Relaxed surfaces of Ba3S3ScTeSb (P-3)

Miller indices refer to the conventional cell with roughly a = 10.0 Å, c = 6.2 Å. A slab's termination, or an adsorbate's site, needn't be the most stable one. Unless it was free, the lattice is the bulk crystal's, which may come from another functional.

A (10-10) slab (12 Ba, 12 S, 4 Sb, 4 Sc and 4 Te atoms), relaxed in r2SCAN+rVV10:
36
Lattice="6.2371 0 0 0 10.0781 0 0 0 30.7605" pbc="T T F"
Sb 3.261 0.007 7.996
Ba 4.707 3.06 8.03
Ba 1.588 7.108 8.082
Te 6.112 10.045 8.281
S 1.57 4.079 9.111
S 4.679 6.048 9.152
Ba 1.617 1.455 10.92
S 4.687 2.942 11.004
Sc 0.006 5.042 10.98
Sc 3.125 5.034 10.981
S 1.563 7.131 11.064
Ba 4.617 8.618 11.059
S 1.562 3.97 12.751
S 4.687 6.046 12.788
Te 0.143 10.077 13.932
Sb 2.985 10.077 13.943
Ba 4.652 3.204 14.066
Ba 1.588 6.755 14.128
Ba 4.649 8.362 16.632
Ba 1.586 1.835 16.695
Sb 3.252 5.04 16.818
Te 6.094 5.04 16.828
S 4.675 1.069 18.01
S 1.55 9.072 17.973
Ba 1.62 6.499 19.702
S 4.674 7.986 19.696
Sc 3.112 0.005 19.779
S 1.55 2.097 19.757
Ba 4.62 3.584 19.841
Sc 6.231 10.075 19.78
S 4.667 0.96 21.649
S 1.558 9.069 21.608
Te 0.125 5.072 22.479
Ba 1.53 1.98 22.731
Ba 4.649 8.009 22.678
Sb 2.976 5.033 22.764

A (11-20) slab (18 Ba, 18 S, 6 Sb, 6 Sc and 6 Te atoms), relaxed in r2SCAN+rVV10:
54
Lattice="6.2371 0 0 0 17.4558 0 0 0 30.0471" pbc="T T F"
S 1.564 8.765 7.948
Ba 1.548 5.694 8.322
Ba 1.585 11.822 8.416
Ba 1.455 17.386 8.84
S 4.681 6.913 8.898
S 4.679 10.585 8.966
Sb 3.012 2.814 9.752
Sb 3.282 14.664 9.755
Sc 3.158 8.731 9.886
Sc 6.206 8.739 9.891
Te 6.103 14.589 10.044
Te 0.137 2.851 10.064
S 1.559 6.893 11.022
S 1.559 10.539 11.079
Ba 4.615 0.075 11.552
Ba 4.648 5.631 11.688
Ba 4.638 11.757 11.812
S 4.686 8.696 12.052
S 1.558 0.032 12.918
Ba 1.612 14.38 13.155
Ba 1.623 3.141 13.268
Ba 1.59 8.665 13.527
S 4.678 1.83 14.046
S 4.678 15.661 13.982
Sc 0 0 15.024
Sc 3.119 0 15.024
Sb 3.254 5.805 15.02
Te 6.097 5.79 15.022
Te 0.14 11.665 15.025
Sb 2.983 11.651 15.027
S 1.559 15.625 16.001
S 1.56 1.795 16.065
Ba 4.648 8.791 16.52
Ba 4.614 14.315 16.779
Ba 4.625 3.076 16.892
S 4.68 17.423 17.129
S 1.552 8.76 17.995
Ba 1.599 5.699 18.235
Ba 1.59 11.825 18.359
Ba 1.623 17.381 18.495
S 4.678 6.917 18.968
S 4.678 10.563 19.025
Te 0.134 2.867 20.003
Te 6.101 14.605 19.983
Sc 0.032 8.717 20.156
Sc 3.079 8.725 20.162
Sb 2.955 2.792 20.292
Sb 3.225 14.642 20.295
S 1.558 6.87 21.081
S 1.556 10.542 21.149
Ba 4.782 0.07 21.207
Ba 4.652 5.634 21.631
Ba 4.689 11.762 21.725
S 4.673 8.691 22.099
